Relaxed structures from a DFT study of an adlayer of RhCp on Si-terminated MnP-type RhSi(011) (axes b < a < c)

They can include metastable forms and reference structures, such as a clean host or a free molecule. Learned potentials proposed many of the starting structures, and made any amorphous part.

A slab (C30H30Rh54Si48), relaxed in rev-vdW-DF2 with the first 48 atoms held:
162
Lattice="13.2151 0 0 -5.5688 11.9845 0 0 0 27.5" pbc="T T F"
Si 12.645 1.027 6
Si 5.431 1.414 6
Si 7.949 4.023 6
Si 0.735 4.41 6
Si 3.253 7.019 6
Si 9.255 7.406 6
Si -1.443 10.016 6
Si 4.559 10.403 6
Rh 10.353 0.718 6.726
Rh 1.421 2.201 6.726
Rh 5.657 3.714 6.726
Rh 9.94 5.197 6.726
Rh 0.961 6.71 6.726
Rh 5.244 8.194 6.726
Rh -3.735 9.707 6.726
Rh 0.548 11.19 6.726
Rh 3.475 0.243 6.992
Rh 7.711 1.756 6.992
Rh -1.221 3.239 6.992
Rh 3.015 4.752 6.992
Rh 7.298 6.235 6.992
Rh -1.681 7.748 6.992
Rh 2.602 9.231 6.992
Rh 6.838 10.744 6.992
Si 3.701 2.543 7.718
Si 9.702 2.93 7.718
Si -0.995 5.539 7.718
Si 5.006 5.926 7.718
Si 7.524 8.535 7.718
Si 0.31 8.922 7.718
Si 2.828 11.531 7.718
Si -4.386 11.918 7.718
Si 0.161 2.173 8.795
Si 6.162 2.559 8.795
Si 8.68 5.169 8.795
Si 1.466 5.556 8.795
Si 3.984 8.165 8.795
Si -3.23 8.552 8.795
Si -0.712 11.161 8.795
Si 5.289 11.548 8.795
Rh 6.848 0.35 9.521
Rh 11.084 1.863 9.521
Rh 2.152 3.346 9.521
Rh 6.388 4.859 9.521
Rh -2.544 6.343 9.521
Rh 1.692 7.856 9.521
Rh 5.975 9.339 9.521
Rh -3.004 10.852 9.521
Rh 3.749 5.926 9.743
Rh 8.055 7.379 9.74
Rh -0.951 8.933 9.727
Rh 3.355 10.383 9.736
Rh 7.566 11.918 9.714
Rh 4.228 1.394 9.766
Rh 8.446 2.941 9.777
Rh -0.472 4.379 9.764
Si -0.274 6.707 10.42
Si 8.254 9.697 10.419
Si 9.114 0.722 10.482
Si 1.957 1.05 10.491
Si 4.454 3.7 10.475
Si 10.467 4.079 10.522
Si 5.751 7.079 10.467
Si 1.069 10.064 10.458
Si 5.574 0.453 11.625
Si 11.642 0.775 11.644
Si 0.87 3.396 11.643
Si 2.258 6.722 11.64
Si -2.457 9.741 11.62
Si 6.936 3.772 11.706
Si 9.41 6.339 11.672
Si 4.736 9.356 11.675
Rh 2.939 4.508 12.104
Rh -1.792 7.52 12.084
Rh 6.774 10.512 12.091
Rh 7.646 1.541 12.235
Rh 7.081 6.085 12.155
Rh 2.404 9.084 12.223
Rh -1.416 3.097 12.291
Rh 3.308 0.101 12.371
Rh 0.687 1.091 12.434
Rh 0.199 5.583 12.419
Rh 8.743 8.558 12.423
Rh -0.232 10.118 12.43
Rh 9.222 4.093 12.509
Rh 4.509 7.096 12.486
Rh 4.113 11.566 12.457
Rh 4.929 2.622 12.576
Si 0.504 7.879 13.064
Si -4.152 10.864 13.146
Si 1.898 11.186 13.1
Si 9.875 1.85 13.249
Si 2.604 2.256 13.22
Si 5.022 4.9 13.422
Si 6.494 8.3 13.37
Si -1.967 5.162 13.546
Rh 5.792 0.372 14.151
Rh -1.037 7.084 14.604
Rh 7.504 10.067 14.622
Rh 3.235 3.876 14.691
Rh 6.313 6.352 14.694
H 12.395 0.839 14.84
H -1.294 9.952 14.826
Rh 10.605 3.263 14.91
H 9.167 6.263 14.991
H 7.797 3.957 15.14
H 0.42 4.079 15.128
H 1.827 6.388 15.112
H 4.872 11.019 15.335
H 5.936 2.95 15.424
H 8.131 1.342 15.496
C -1.232 9.082 15.477
C 6.924 11.947 15.478
C 8.277 6.097 15.591
C 7.114 1.055 15.746
C 5.964 1.911 15.721
C 1.342 4.264 15.675
C 7.533 4.867 15.672
C 2.089 5.496 15.673
H -3.381 8.52 15.672
C 5.878 10.992 15.755
C -2.346 8.312 15.937
H 0.977 8.866 15.877
C -0.038 8.509 16.033
C 4.834 1.135 16.128
H 1.397 0.078 16.23
H 3.811 1.491 16.177
C -5.134 11.554 16.224
C 1.113 11.74 16.169
H 1.759 10.879 16.325
C -0.291 11.801 16.403
C 2.039 3.346 16.527
C 3.212 5.339 16.527
C 7.669 7.028 16.474
H -0.42 2.138 16.62
C 6.473 5.066 16.609
H 7.996 8.046 16.621
H 10.403 0.864 16.741
C 11.825 2.608 16.714
H 3.97 6.097 16.697
C 6.393 10.034 16.676
C 10.563 1.935 16.773
H 1.724 2.337 16.781
C -1.841 7.296 16.804
C -0.423 7.399 16.846
H -0.915 10.99 16.761
C 9.556 2.921 16.947
C -1.624 4.003 16.88
H 5.744 4.326 16.912
H -0.864 4.775 16.884
C 7.754 10.366 16.949
C 3.202 4.007 17.032
C 10.193 4.192 17.016
H 8.494 2.743 17.079
C 6.536 6.411 17.075
H 5.844 9.184 17.07
H 9.666 5.123 17.172
H -2.437 6.593 17.371
H 0.254 6.769 17.419
H 8.425 9.844 17.628
H 3.921 3.568 17.722
H 5.873 6.862 17.81

A slab (C30H30Rh54Si48), relaxed in rev-vdW-DF2 with the first 48 atoms held:
162
Lattice="13.2151 0 0 -5.5688 11.9845 0 0 0 27.5" pbc="T T F"
Si 12.645 1.027 6
Si 5.431 1.414 6
Si 7.949 4.023 6
Si 0.735 4.41 6
Si 3.253 7.019 6
Si 9.255 7.406 6
Si -1.443 10.016 6
Si 4.559 10.403 6
Rh 10.353 0.718 6.726
Rh 1.421 2.201 6.726
Rh 5.657 3.714 6.726
Rh 9.94 5.197 6.726
Rh 0.961 6.71 6.726
Rh 5.244 8.194 6.726
Rh -3.735 9.707 6.726
Rh 0.548 11.19 6.726
Rh 3.475 0.243 6.992
Rh 7.711 1.756 6.992
Rh -1.221 3.239 6.992
Rh 3.015 4.752 6.992
Rh 7.298 6.235 6.992
Rh -1.681 7.748 6.992
Rh 2.602 9.231 6.992
Rh 6.838 10.744 6.992
Si 3.701 2.543 7.718
Si 9.702 2.93 7.718
Si -0.995 5.539 7.718
Si 5.006 5.926 7.718
Si 7.524 8.535 7.718
Si 0.31 8.922 7.718
Si 2.828 11.531 7.718
Si -4.386 11.918 7.718
Si 0.161 2.173 8.795
Si 6.162 2.559 8.795
Si 8.68 5.169 8.795
Si 1.466 5.556 8.795
Si 3.984 8.165 8.795
Si -3.23 8.552 8.795
Si -0.712 11.161 8.795
Si 5.289 11.548 8.795
Rh 6.848 0.35 9.521
Rh 11.084 1.863 9.521
Rh 2.152 3.346 9.521
Rh 6.388 4.859 9.521
Rh -2.544 6.343 9.521
Rh 1.692 7.856 9.521
Rh 5.975 9.339 9.521
Rh -3.004 10.852 9.521
Rh 3.749 5.926 9.743
Rh 8.055 7.379 9.74
Rh -0.95 8.933 9.727
Rh 3.355 10.383 9.736
Rh 7.566 11.918 9.714
Rh 4.228 1.394 9.766
Rh 8.446 2.941 9.777
Rh -0.472 4.379 9.763
Si -0.274 6.707 10.419
Si 8.254 9.697 10.418
Si 9.114 0.721 10.482
Si 1.957 1.05 10.491
Si 4.454 3.7 10.475
Si 10.467 4.079 10.521
Si 5.751 7.079 10.467
Si 1.069 10.064 10.458
Si 5.574 0.453 11.625
Si 11.643 0.775 11.644
Si 0.871 3.396 11.643
Si 2.259 6.722 11.64
Si -2.456 9.741 11.62
Si 6.936 3.772 11.706
Si 9.41 6.338 11.671
Si 4.737 9.356 11.675
Rh 2.94 4.508 12.105
Rh -1.791 7.52 12.083
Rh 6.774 10.512 12.092
Rh 7.646 1.54 12.235
Rh 7.082 6.085 12.154
Rh 2.404 9.084 12.224
Rh -1.416 3.096 12.29
Rh 3.309 0.102 12.371
Rh 0.687 1.093 12.435
Rh 0.199 5.582 12.418
Rh 8.743 8.558 12.422
Rh -0.232 10.118 12.43
Rh 9.222 4.091 12.508
Rh 4.51 7.096 12.486
Rh 4.113 11.566 12.457
Rh 4.93 2.622 12.578
Si 0.504 7.879 13.064
Si -4.151 10.865 13.143
Si 1.898 11.186 13.1
Si 9.875 1.849 13.249
Si 2.604 2.259 13.223
Si 5.025 4.9 13.422
Si 6.495 8.3 13.37
Si -1.966 5.159 13.545
Rh 5.79 0.371 14.151
Rh -1.037 7.081 14.603
Rh 7.511 10.063 14.622
Rh 3.236 3.88 14.693
Rh 6.319 6.352 14.693
H 12.38 0.829 14.841
H -1.257 9.951 14.828
Rh 10.605 3.26 14.908
H 9.175 6.264 14.981
H 7.807 3.957 15.129
H 0.423 4.095 15.138
H 1.838 6.399 15.11
H 5.973 2.944 15.421
H 4.881 10.991 15.37
H 8.14 1.298 15.507
C -1.214 9.079 15.478
C 6.926 11.939 15.48
C 8.287 6.095 15.583
H -3.373 8.544 15.641
C 5.982 1.906 15.72
C 1.347 4.279 15.681
C 7.543 4.865 15.664
C 2.098 5.508 15.673
C 7.116 1.03 15.752
C 5.892 10.977 15.776
C -2.345 8.323 15.921
H 0.986 8.831 15.905
C -0.036 8.489 16.047
C 4.837 1.15 16.123
H 1.407 0.094 16.2
H 3.82 1.524 16.165
C -5.119 11.56 16.211
C 1.091 11.723 16.174
H 1.721 10.851 16.333
C -0.313 11.809 16.401
C 2.043 3.361 16.534
C 3.224 5.35 16.524
C 7.682 7.024 16.472
H -0.417 2.14 16.613
C 6.487 5.062 16.605
H 8.011 8.04 16.622
H 10.411 0.855 16.73
C 11.827 2.605 16.71
H 3.985 6.105 16.689
C 6.43 10.026 16.692
C 10.567 1.927 16.765
H 1.725 2.354 16.793
C -1.865 7.297 16.79
H -0.953 11.009 16.755
C 9.556 2.908 16.944
C -1.628 3.999 16.882
H 5.758 4.321 16.908
H -0.872 4.774 16.89
C -0.446 7.381 16.852
C 7.792 10.371 16.942
C 3.211 4.019 17.034
C 10.187 4.181 17.02
H 8.495 2.725 17.074
C 6.552 6.404 17.076
H 5.894 9.173 17.098
H 9.657 5.109 17.181
H -2.478 6.599 17.344
H 0.215 6.742 17.433
H 8.478 9.854 17.611
H 3.93 3.58 17.722
H 5.892 6.853 17.815

A slab (C30H30Rh54Si48), relaxed in rev-vdW-DF2 with the first 48 atoms held:
162
Lattice="13.2151 0 0 -5.5688 11.9845 0 0 0 27.5" pbc="T T F"
Si 12.645 1.027 6
Si 5.431 1.414 6
Si 7.949 4.023 6
Si 0.735 4.41 6
Si 3.253 7.019 6
Si 9.255 7.406 6
Si -1.443 10.016 6
Si 4.559 10.403 6
Rh 10.353 0.718 6.726
Rh 1.421 2.201 6.726
Rh 5.657 3.714 6.726
Rh 9.94 5.197 6.726
Rh 0.961 6.71 6.726
Rh 5.244 8.194 6.726
Rh -3.735 9.707 6.726
Rh 0.548 11.19 6.726
Rh 3.475 0.243 6.992
Rh 7.711 1.756 6.992
Rh -1.221 3.239 6.992
Rh 3.015 4.752 6.992
Rh 7.298 6.235 6.992
Rh -1.681 7.748 6.992
Rh 2.602 9.231 6.992
Rh 6.838 10.744 6.992
Si 3.701 2.543 7.718
Si 9.702 2.93 7.718
Si -0.995 5.539 7.718
Si 5.006 5.926 7.718
Si 7.524 8.535 7.718
Si 0.31 8.922 7.718
Si 2.828 11.531 7.718
Si -4.386 11.918 7.718
Si 0.161 2.173 8.795
Si 6.162 2.559 8.795
Si 8.68 5.169 8.795
Si 1.466 5.556 8.795
Si 3.984 8.165 8.795
Si -3.23 8.552 8.795
Si -0.712 11.161 8.795
Si 5.289 11.548 8.795
Rh 6.848 0.35 9.521
Rh 11.084 1.863 9.521
Rh 2.152 3.346 9.521
Rh 6.388 4.859 9.521
Rh -2.544 6.343 9.521
Rh 1.692 7.856 9.521
Rh 5.975 9.339 9.521
Rh -3.004 10.852 9.521
Rh 4.231 1.387 9.721
Rh 8.449 2.949 9.742
Rh -0.47 4.379 9.741
Rh 7.576 11.928 9.737
Rh 3.751 5.925 9.766
Rh 8.044 7.38 9.771
Rh -0.943 8.93 9.771
Rh 3.353 10.377 9.758
Si 9.111 0.723 10.425
Si 1.934 1.089 10.453
Si 4.41 3.71 10.455
Si 10.468 4.059 10.486
Si -0.271 6.711 10.468
Si 5.779 7.044 10.531
Si 8.28 9.693 10.453
Si 1.077 10.073 10.509
Si 11.615 0.748 11.617
Si 0.894 3.387 11.605
Si 6.978 3.793 11.626
Si 9.38 6.464 11.626
Si 4.7 9.396 11.631
Si 5.639 0.341 11.682
Si 2.273 6.782 11.674
Si -2.442 9.766 11.692
Rh 3.297 0.112 12.127
Rh 7.633 1.554 12.123
Rh 6.779 10.521 12.074
Rh 2.955 4.534 12.248
Rh -1.746 7.531 12.223
Rh -1.409 3.107 12.307
Rh 2.413 9.097 12.271
Rh 0.624 1.092 12.435
Rh 5.005 2.592 12.414
Rh 7.137 6.124 12.441
Rh 4.032 11.583 12.416
Rh 9.17 4.143 12.468
Rh 0.284 5.582 12.463
Rh 4.522 7.116 12.506
Rh -0.164 10.079 12.495
Rh 8.779 8.644 12.562
Si 9.895 1.894 13.111
Si 5.19 4.887 13.094
Si -1.977 5.266 13.054
Si 2.819 2.209 13.194
Si 0.476 7.842 13.217
Si 6.449 8.332 13.199
Si -4.271 10.946 13.364
Si 1.88 11.145 13.555
Rh 1.035 3.359 14.133
Rh 9.594 6.411 14.201
Rh 7.148 9.973 14.643
H 5.376 0.341 14.734
Rh 2.523 0.458 14.723
Rh 8.43 1.027 14.674
Rh 1.267 9.212 14.864
H 4.41 10.624 14.963
H 11.772 0.656 15.131
H -1.565 10.03 15.093
H -0.545 5.766 15.175
H 9.475 3.67 15.33
C 4.547 0.201 15.42
H 6.802 3.318 15.423
H 2.147 5.726 15.393
C 0.05 4.91 15.466
H -3.705 9.039 15.519
C 1.477 4.905 15.628
C 5.317 10.613 15.562
C -1.763 10.96 15.622
C 6.254 11.7 15.674
C 8.968 2.854 15.834
H -1.47 3.29 15.801
C -0.439 3.623 15.848
C -3.709 7.988 15.778
C 7.548 2.669 15.881
H -1.53 7.492 15.91
H 7.315 7.501 15.876
C -2.561 7.16 15.983
C 8.343 7.179 15.978
C 1.846 3.648 16.187
C 4.054 1.166 16.342
C 0.665 2.85 16.318
C 10.192 5.847 16.32
C 8.766 5.866 16.295
H 4.428 2.18 16.442
H 3.216 7.535 16.368
C 5.791 9.541 16.391
H 2.851 3.364 16.47
H 8.11 5.034 16.52
H 5.294 8.586 16.545
C 9.578 1.782 16.552
H 10.814 5.007 16.609
C 2.385 8.213 16.551
C 7.275 11.297 16.576
C 7.301 1.49 16.651
H 10.639 1.645 16.733
H 0.599 1.855 16.737
H 0.616 6.839 16.715
C 1.014 7.844 16.716
C 2.477 9.629 16.742
H 3.385 10.212 16.728
C -2.673 11.18 16.7
H 6.323 1.111 16.917
H -5.072 11.88 16.851
C 0.265 9.027 16.953
C 7.009 9.964 17
C 1.168 10.128 16.976
C 3.016 0.553 17.104
C 8.55 0.945 17.059
H -3.344 10.443 17.132
H -0.8 9.082 17.153
H 0.89 11.156 17.162
H 8.695 0.081 17.699
H 7.618 9.374 17.681
H 2.446 1.033 17.899

A slab (C30H30Rh54Si48), relaxed in rev-vdW-DF2 with the first 48 atoms held:
162
Lattice="13.2151 0 0 -5.5688 11.9845 0 0 0 27.5" pbc="T T F"
Si 12.645 1.027 6
Si 5.431 1.414 6
Si 7.949 4.023 6
Si 0.735 4.41 6
Si 3.253 7.019 6
Si 9.255 7.406 6
Si -1.443 10.016 6
Si 4.559 10.403 6
Rh 10.353 0.718 6.726
Rh 1.421 2.201 6.726
Rh 5.657 3.714 6.726
Rh 9.94 5.197 6.726
Rh 0.961 6.71 6.726
Rh 5.244 8.194 6.726
Rh -3.735 9.707 6.726
Rh 0.548 11.19 6.726
Rh 3.475 0.243 6.992
Rh 7.711 1.756 6.992
Rh -1.221 3.239 6.992
Rh 3.015 4.752 6.992
Rh 7.298 6.235 6.992
Rh -1.681 7.748 6.992
Rh 2.602 9.231 6.992
Rh 6.838 10.744 6.992
Si 3.701 2.543 7.718
Si 9.702 2.93 7.718
Si -0.995 5.539 7.718
Si 5.006 5.926 7.718
Si 7.524 8.535 7.718
Si 0.31 8.922 7.718
Si 2.828 11.531 7.718
Si -4.386 11.918 7.718
Si 0.161 2.173 8.795
Si 6.162 2.559 8.795
Si 8.68 5.169 8.795
Si 1.466 5.556 8.795
Si 3.984 8.165 8.795
Si -3.23 8.552 8.795
Si -0.712 11.161 8.795
Si 5.289 11.548 8.795
Rh 6.848 0.35 9.521
Rh 11.084 1.863 9.521
Rh 2.152 3.346 9.521
Rh 6.388 4.859 9.521
Rh -2.544 6.343 9.521
Rh 1.692 7.856 9.521
Rh 5.975 9.339 9.521
Rh -3.004 10.852 9.521
Rh 3.753 5.936 9.736
Rh 8.054 7.378 9.721
Rh -0.944 8.941 9.742
Rh 3.353 10.371 9.741
Rh 4.221 1.388 9.771
Rh 8.449 2.938 9.771
Rh -0.47 4.385 9.758
Rh 7.574 11.916 9.767
Si -0.281 6.715 10.425
Si 9.121 0.718 10.469
Si 1.955 1.052 10.531
Si 4.457 3.7 10.454
Si 10.468 4.08 10.508
Si 5.757 7.082 10.453
Si 8.233 9.702 10.455
Si 1.075 10.051 10.485
Si 5.556 0.471 11.626
Si 0.876 3.402 11.631
Si 2.222 6.739 11.617
Si 4.717 9.378 11.605
Si -2.415 9.783 11.625
Si 11.664 0.789 11.674
Si 6.949 3.774 11.693
Si 9.461 6.332 11.682
Rh 2.954 4.528 12.074
Rh 7.119 6.104 12.127
Rh -1.761 7.545 12.122
Rh 7.646 1.537 12.223
Rh -1.412 3.104 12.27
Rh 2.412 9.098 12.305
Rh 6.777 10.524 12.25
Rh 3.312 0.13 12.438
Rh 0.207 5.589 12.415
Rh 4.446 7.083 12.433
Rh 8.826 8.583 12.415
Rh 0.698 1.123 12.506
Rh 9.226 4.085 12.493
Rh -0.223 10.134 12.466
Rh 4.107 11.572 12.464
Rh 4.954 2.65 12.562
Si 0.501 7.885 13.111
Si -4.202 10.878 13.094
Si 1.844 11.258 13.052
Si 9.867 1.849 13.216
Si 2.625 2.337 13.198
Si 6.641 8.201 13.194
Si 5.117 4.953 13.365
Si -1.946 5.152 13.552
Rh 4.852 9.344 14.134
Rh 5.768 0.415 14.201
Rh 3.321 3.977 14.645
H 9.197 6.321 14.739
Rh 6.343 6.449 14.723
Rh -0.965 7.017 14.674
Rh 10.654 3.22 14.862
H 0.582 4.631 14.958
H 7.817 4.032 15.1
H 2.377 6.643 15.145
H 3.292 11.763 15.169
H 0.052 9.669 15.325
C 8.366 6.185 15.424
H -2.616 9.29 15.428
H 5.978 11.676 15.449
H 5.685 3.043 15.52
C 3.866 10.895 15.465
C 1.487 4.614 15.559
C 7.622 4.963 15.627
C 2.425 5.7 15.683
H 2.313 9.295 15.74
C 5.288 10.864 15.66
C 5.68 1.992 15.778
C -0.444 8.849 15.832
C 3.348 9.611 15.819
H 3.487 1.508 15.873
H 7.858 1.492 15.914
C -1.862 8.648 15.884
C 4.515 1.184 15.976
C 6.826 1.162 15.985
C 5.624 9.595 16.212
C 7.873 7.154 16.341
C 4.428 8.813 16.302
C 0.793 11.834 16.322
C -0.633 11.856 16.295
H -0.611 1.537 16.355
C 1.956 3.537 16.384
H 8.248 8.169 16.438
C 11.773 2.214 16.544
H 1.458 2.581 16.529
C 0.18 7.783 16.548
H 6.616 9.291 16.517
H -1.292 11.025 16.519
C 3.441 5.289 16.587
H 1.413 10.994 16.613
H 10.004 0.84 16.705
C 10.403 1.845 16.708
C -1.349 3.63 16.741
H -0.441 4.213 16.728
C 6.708 5.187 16.701
C -2.094 7.468 16.655
H 1.243 7.659 16.726
H 4.337 7.813 16.705
H 4.309 5.868 16.871
H -3.067 7.08 16.925
C 9.654 3.027 16.951
C 3.172 3.953 17.001
C 10.557 4.128 16.977
H 6.035 4.453 17.132
C 6.829 6.547 17.1
C -0.838 6.934 17.058
H 8.589 3.082 17.152
H 10.279 5.155 17.17
H 3.778 3.359 17.681
H -0.681 6.071 17.696
H 6.254 7.031 17.889

A slab (C35H35Rh55Si48), relaxed in rev-vdW-DF2 with the first 48 atoms held:
173
Lattice="13.2151 0 0 -5.5688 11.9845 0 0 0 27.5" pbc="T T F"
Si 12.645 1.027 6
Si 5.431 1.414 6
Si 7.949 4.023 6
Si 0.735 4.41 6
Si 3.253 7.019 6
Si 9.255 7.406 6
Si -1.443 10.016 6
Si 4.559 10.403 6
Rh 10.353 0.718 6.726
Rh 1.421 2.201 6.726
Rh 5.657 3.714 6.726
Rh 9.94 5.197 6.726
Rh 0.961 6.71 6.726
Rh 5.244 8.194 6.726
Rh -3.735 9.707 6.726
Rh 0.548 11.19 6.726
Rh 3.475 0.243 6.992
Rh 7.711 1.756 6.992
Rh -1.221 3.239 6.992
Rh 3.015 4.752 6.992
Rh 7.298 6.235 6.992
Rh -1.681 7.748 6.992
Rh 2.602 9.231 6.992
Rh 6.838 10.744 6.992
Si 3.701 2.543 7.718
Si 9.702 2.93 7.718
Si -0.995 5.539 7.718
Si 5.006 5.926 7.718
Si 7.524 8.535 7.718
Si 0.31 8.922 7.718
Si 2.828 11.531 7.718
Si -4.386 11.918 7.718
Si 0.161 2.173 8.795
Si 6.162 2.559 8.795
Si 8.68 5.169 8.795
Si 1.466 5.556 8.795
Si 3.984 8.165 8.795
Si -3.23 8.552 8.795
Si -0.712 11.161 8.795
Si 5.289 11.548 8.795
Rh 6.848 0.35 9.521
Rh 11.084 1.863 9.521
Rh 2.152 3.346 9.521
Rh 6.388 4.859 9.521
Rh -2.544 6.343 9.521
Rh 1.692 7.856 9.521
Rh 5.975 9.339 9.521
Rh -3.004 10.852 9.521
Rh 4.227 1.396 9.737
Rh 3.753 5.931 9.735
Rh 8.054 7.387 9.736
Rh -0.95 8.929 9.734
Rh 3.358 10.374 9.737
Rh 8.444 2.937 9.77
Rh -0.467 4.377 9.756
Rh 7.568 11.918 9.768
Si -0.281 6.707 10.413
Si 9.121 0.718 10.471
Si 1.943 1.087 10.491
Si 4.443 3.693 10.467
Si 10.471 4.079 10.496
Si 5.751 7.082 10.46
Si 8.222 9.707 10.486
Si 1.08 10.049 10.47
Si 5.567 0.476 11.606
Si 2.241 6.72 11.612
Si 4.73 9.383 11.612
Si -2.439 9.762 11.631
Si 11.671 0.782 11.684
Si 0.894 3.356 11.669
Si 6.931 3.768 11.686
Si 9.439 6.34 11.672
Rh 2.929 4.508 12.078
Rh 7.101 6.105 12.146
Rh -1.768 7.52 12.12
Rh 3.32 0.104 12.215
Rh 7.637 1.536 12.221
Rh -1.424 3.112 12.26
Rh 2.429 9.097 12.299
Rh 6.776 10.512 12.268
Rh 0.215 5.579 12.397
Rh 4.446 7.086 12.45
Rh 8.83 8.587 12.449
Rh -0.22 10.108 12.425
Rh 0.702 1.084 12.475
Rh 9.205 4.09 12.467
Rh 4.097 11.579 12.467
Rh 4.936 2.641 12.577
Si 0.52 7.892 13.071
Si 1.817 11.254 13.064
Si 9.863 1.858 13.213
Si 6.645 8.203 13.236
Si -4.202 10.867 13.249
Si 2.65 2.147 13.434
Si 5.13 4.945 13.35
Si -1.971 5.196 13.505
Rh 4.839 9.355 14.141
Rh 5.697 0.368 14.187
Rh 3.319 4.032 14.626
Rh -0.92 7.018 14.639
Rh 2.303 0.226 14.812
Rh 10.602 3.291 14.832
Rh 6.308 6.455 14.751
H 0.585 4.774 14.854
H 9.137 6.39 14.856
H 7.8 4.05 14.975
H 2.44 6.748 15.086
H -1.995 9.636 15.08
H 3.209 11.696 15.225
H 5.875 11.84 15.205
H 0.645 9.422 15.418
H 5.393 2.972 15.528
C 1.477 4.742 15.476
C 8.294 6.182 15.509
C 3.872 10.888 15.503
C 5.3 10.981 15.536
C 7.572 4.928 15.577
C 2.445 5.797 15.615
C -1.496 8.851 15.644
H 7.756 1.677 15.679
C 5.53 1.931 15.793
C -0.083 8.736 15.836
C 6.778 1.239 15.865
C 3.506 9.589 15.981
H -4.11 9.751 15.954
H 7.622 11.967 16.015
H 2.503 9.188 16.079
C 5.807 9.772 16.097
C 4.488 1.033 16.209
H -0.586 1.789 16.308
C 1.885 3.659 16.318
H 6.852 9.575 16.304
C 0.924 11.882 16.287
H 1.375 2.71 16.423
C -2.113 7.793 16.388
C 4.696 8.915 16.378
H 3.458 1.302 16.464
C 11.767 2.409 16.513
C 7.763 7.038 16.518
H -3.175 7.638 16.503
H 1.648 11.116 16.536
C -0.474 11.765 16.481
C -4.65 11.854 16.543
H -0.56 4.463 16.64
C 3.42 5.361 16.555
C -3.943 10.598 16.617
H 10.083 0.931 16.709
C 10.422 1.959 16.696
C -1.435 3.829 16.683
C 6.647 5.02 16.662
C 0.161 7.614 16.684
H 4.735 7.942 16.849
H 8.095 8.043 16.763
H -1 10.889 16.835
C 9.607 3.1 16.92
C 10.443 4.256 16.915
H 4.287 5.926 16.866
C 3.096 4.037 16.969
H 5.984 4.235 17.01
C -1.089 7.051 17.044
H 1.13 7.27 17.034
H 8.541 3.094 17.125
H 10.101 5.272 17.077
C 6.74 6.324 17.203
C 1.255 0.592 17.747
H 3.655 3.427 17.676
H -1.232 6.232 17.741
C -3.194 10.588 17.81
H 6.161 6.708 18.042
H 0.844 1.551 18.057
H -2.549 9.78 18.154
C -3.422 11.808 18.494
H 2.6 0.112 19.441
